Relaxed structures: Ca3Pt on amorphous HfSiO4

The learned potential PET-MAD made the oxide and the electrode by melting and quenching. DFT then relaxed the atoms toward forces of 0.1 eV/Å.

A periodic stack of oxide and electrode (Ca25Hf19O76Pt8Si19), relaxed in r2SCAN:
147
Lattice="10.5 0 0 0 10.5 0 0 0 24.621" pbc="T T T"
O 8.889 8.584 0.195
O 4.247 0.048 0.313
O 9.282 0.817 0.333
Si 1.766 6.992 0.409
O 4.966 7.074 0.438
Hf 5.857 3.346 0.586
O 1.995 8.509 0.928
Hf 2.383 0.385 1.127
Si 5.726 0.404 1.153
O 4.155 4.612 1.229
O 8.922 6.331 1.3
O 6.345 9.167 1.475
O 2.691 2.229 1.568
O 0.352 4.088 1.589
Si 5.482 7.807 1.781
Si 9.416 0.913 1.935
O 1.976 6.185 1.858
Hf 9.042 4.314 2.109
Hf 2.251 4.009 2.284
Hf 8.165 8.282 2.286
O 0.455 0.607 2.397
O 6.701 6.972 2.388
O 8.835 2.327 2.51
O 6.548 3.951 2.512
O 8.445 10.319 2.665
O 5.245 0.343 2.816
O 4.324 8.133 2.849
O 2.602 9.999 2.926
Hf 2.283 7.89 3.111
O 0.328 8.337 3.518
Ca 7.017 1.427 3.816
O 4.133 3.564 3.789
Si 5.607 4.298 3.805
O 1.408 3.658 3.989
O 9.064 4.905 3.996
O 5.473 5.837 4.282
O 8.394 8.096 4.257
Hf 1.131 0.046 4.396
Hf 4.253 9.939 4.373
O 2.912 6.528 4.593
Si 9.877 8.136 4.865
O 2.898 0.925 4.982
O 6.219 3.475 5.106
Si 4.408 6.71 5.179
O 5.397 0.79 5.413
O 0.37 1.657 5.399
Si 1.051 3.109 5.454
Si 9.391 5.247 5.541
O 4.841 8.251 5.513
Hf 4.197 2.404 5.587
O 10.113 6.73 5.672
O 10.346 9.428 5.735
O 0.06 4.254 6.151
O 2.417 3.247 6.342
O 8.128 5.125 6.563
O 4.561 5.969 6.678
Hf 6.163 4.663 6.989
O 5.002 3.091 7.348
Ca 2.086 5.387 7.294
Ca 4.644 8.089 7.936
Ca 0.805 9.334 7.863
Ca 8.849 4.966 9.076
Ca 5.367 2.189 9.366
Pt 2.24 7.51 9.371
Pt 0.961 5.205 10.039
Ca 1.382 2.396 10.182
Ca 3.652 5.531 11.028
Ca 6.975 8.1 11.204
Ca 0.18 7.912 11.414
Ca 3.537 9.233 11.478
Ca 7.983 1.179 12.091
Ca 0.279 4.59 12.957
Ca 6.969 4.587 12.962
Pt 5.051 6.945 13.083
Pt 2.233 7.025 13.302
Pt 8.926 9.274 13.297
Pt 5.898 9.779 13.423
Ca 4.418 1.649 13.658
Ca 0.526 0.741 13.838
Pt 8.907 2.787 14.547
Ca 3.61 5.144 14.83
Ca 7.169 7.44 14.764
Ca 0.083 7.513 15.133
Ca 3.769 8.875 15.317
Ca 7.829 0.279 15.457
Pt 8.788 5.289 15.715
Ca 0.278 3.469 16.738
Ca 6.754 3.592 16.726
Si 3.456 1.678 17.036
O 4.448 3.03 17.474
O 1.942 1.996 17.748
O 3.362 8.412 17.781
Ca 8.233 6.846 18.084
O 1.539 6.31 18.426
O 4.137 0.8 18.503
Si 2.951 7.104 18.616
O 6.895 2.916 19.006
O 4.182 6.107 19.023
O 0.754 3.989 19.265
Hf 4.91 2.555 19.415
Hf 3.761 9.676 19.599
O 9.756 1.677 19.662
Hf 1.29 2.075 19.706
Si 0.751 5.525 19.668
O 5.621 8.96 19.756
Ca 9.896 9.786 19.825
O 7.745 0.062 19.861
O 9.7 6.009 19.859
O 2.637 7.913 20.049
O 1.684 10.474 20.065
O 8.18 8.082 20.339
Hf 7.938 1.98 20.412
O 3.11 2.576 20.459
Si 4.914 5.807 20.47
O 6.487 6.151 20.458
Si 7.02 9.243 20.507
O 4.884 4.22 20.721
O 5.729 1.56 21.064
O 1.533 5.878 21.074
Hf 8.265 6.111 21.289
Si 2.509 7.125 21.531
O 4.049 6.566 21.635
O 3.772 9.883 21.61
O 0.951 1.827 21.767
O 8.3 4.065 21.815
O 6.858 9.591 22.089
O 10.086 9.906 22.183
Hf 1.712 10.295 22.15
Hf 3.941 3.149 22.348
O 8.254 1.699 22.532
O 1.894 8.25 22.464
Hf 5.164 0.416 22.784
Si 8.614 3.172 23.186
O 8.531 6.582 23.152
Si 1.056 2.401 23.277
O 2.305 3.403 23.417
Hf 8.523 10.249 23.486
O 5.285 2.292 23.614
O 10.182 3.207 23.589
O 5.075 4.757 23.58
O 1.323 0.916 24.017
O 2.813 6.216 24.044
O 6.64 0.16 24.27
O 0.367 6.777 24.274
Si 9.306 7.029 24.495
O 7.81 3.63 24.561
Si 4.25 5.694 24.598

A periodic stack of oxide and electrode (Ca25Hf19O76Pt8Si19), relaxed in r2SCAN:
147
Lattice="10.5 0 0 0 10.5 0 0 0 24.9398" pbc="T T T"
O 1.905 2.845 0.143
O 4.052 9.658 0.124
Si 9.09 8.652 0.32
Hf 7.572 3.932 0.479
O 8.74 10.253 0.515
O 5.78 7.44 0.565
O 1.58 0.032 0.937
O 4.467 1.546 0.931
Hf 0.2 4.15 1.012
O 2.807 7.51 1.197
O 7.295 1.974 1.515
Si 7.808 0.41 1.641
Hf 2.302 1.647 1.662
O 8.852 7.859 1.705
O 8.877 4.893 1.814
Hf 5.03 8.738 1.829
O 5.883 4.283 1.905
O 6.43 10.131 1.975
O 0.807 5.903 2.288
O 0.591 2.612 2.428
Si 2.148 6.833 2.527
Hf 5.466 2.395 2.619
O 3.642 9.676 2.946
O 8.772 0.315 3.006
O 3.486 2.773 2.97
Hf 9.224 6.46 3.047
O 3.404 6.089 3.245
O 1.465 8.186 3.323
Hf 5.417 5.611 3.544
O 5.635 7.714 3.45
O 1.781 0.605 3.762
Si 2.346 9.518 3.849
O 7.409 6.141 3.882
Hf 10.449 1.805 4.219
O 5.137 1.334 4.297
O 6.171 3.696 4.336
O 8.935 8.274 4.322
Si 8.74 9.888 4.362
O 8.696 2.661 4.526
Hf 3.195 2.17 4.948
O 9.926 5.847 4.915
O 7.276 9.897 5.051
O 9.993 0.012 5.162
Hf 6.881 7.746 5.216
Si 7.39 3.173 5.321
O 1.185 2.732 5.432
O 2.512 9.097 5.402
O 5.306 6.272 5.58
O 3.486 3.935 5.689
Ca 0.373 8.082 5.913
Hf 5.662 0.371 6.096
O 7.804 4.47 6.206
Hf 3.706 7.604 6.179
O 5.361 8.839 6.218
Si 9.059 5.519 6.261
O 2.013 6.5 6.34
O 6.799 2.118 6.408
O 3.795 1.052 6.469
Hf 1.721 4.548 6.678
O 8.259 6.921 6.661
Ca 5.186 4.489 7.124
O 10.173 4.953 7.298
Ca 3.125 1.461 8.603
Ca 7.122 1.664 9.024
Pt 2.694 4.208 9.043
Ca 8.033 7.144 9.1
Ca 5.035 9.124 9.091
Ca 2.359 7.017 9.239
Ca 10.34 4.417 9.599
Ca 10.442 9.862 9.783
Ca 5.22 4.596 10.746
Pt 4.938 1.079 10.883
Pt 10.26 7.218 10.89
Pt 4.6 7.349 11.29
Ca 2.42 2.564 11.802
Ca 6.809 9.407 12.122
Ca 2.012 5.939 12.316
Ca 3.32 9.612 12.354
Ca 9.289 1.932 12.538
Ca 8.853 5.739 13.233
Ca 10.183 8.976 13.321
Ca 5.705 2.113 13.562
Pt 0.51 3.737 13.982
Ca 5.135 6.607 14.025
Pt 3.539 4.075 14.258
Pt 7.928 0.328 14.564
Pt 7.565 8.076 14.573
Ca 2.146 1.674 15.218
Ca 1.568 5.665 15.734
Ca 9.013 2.671 15.864
Ca 5.781 9.994 16.282
Ca 9.275 8.567 16.585
Ca 4.967 4.11 16.704
O 0.753 4.813 17.9
O 8.762 3.947 18.221
O 9.043 6.681 18.328
O 8.001 9.398 18.317
O 3.305 3.456 18.351
O 5.828 0.479 18.625
O 6.233 3.283 18.594
Si 9.757 5.221 18.576
Si 1.944 4.146 18.939
O 8.194 1.525 19.137
Si 7.309 0.149 19.157
Si 7.725 3.096 19.207
Hf 4.667 2.218 19.47
Hf 7.974 7.867 19.735
O 1.146 3.024 19.795
O 2.416 5.434 19.766
O 10.059 5.166 20.144
O 6.271 7.06 20.26
O 2.046 8.014 20.255
O 7.362 9.803 20.62
O 7.86 3.621 20.723
Si 2.342 6.566 20.903
O 1.138 0.659 21.042
O 3.276 2.098 20.966
O 5.913 1.598 21.132
Si 1.634 2.182 21.105
O 9.274 7.462 21.117
O 4.419 9.642 21.183
Hf 2.463 9.665 21.238
Si 9.992 6.047 21.497
O 3.853 6.553 21.548
Si 5.465 6.568 21.59
O 6.057 5.046 21.882
O 1.067 6.225 21.903
Hf 5.945 10.379 22.061
Si 7.578 4.324 22.163
Hf 4.914 3.042 22.325
O 8.91 5.233 22.431
O 1.222 2.966 22.465
O 5.973 7.485 22.838
O 2.233 9.025 22.982
O 4.25 1.198 23.207
O 3.451 4.071 23.208
O 6.988 3.272 23.273
Si 1.947 3.776 23.695
O 6.261 0.108 24.06
O 8.038 8.104 24.151
O 1.067 4.972 24.338
Si 6.747 7.138 24.275
O 7.187 5.6 24.422
Si 4.78 0.535 24.596
O 0.089 8.409 24.775
O 9.333 3.264 24.908
Hf 1.982 8.901 24.905
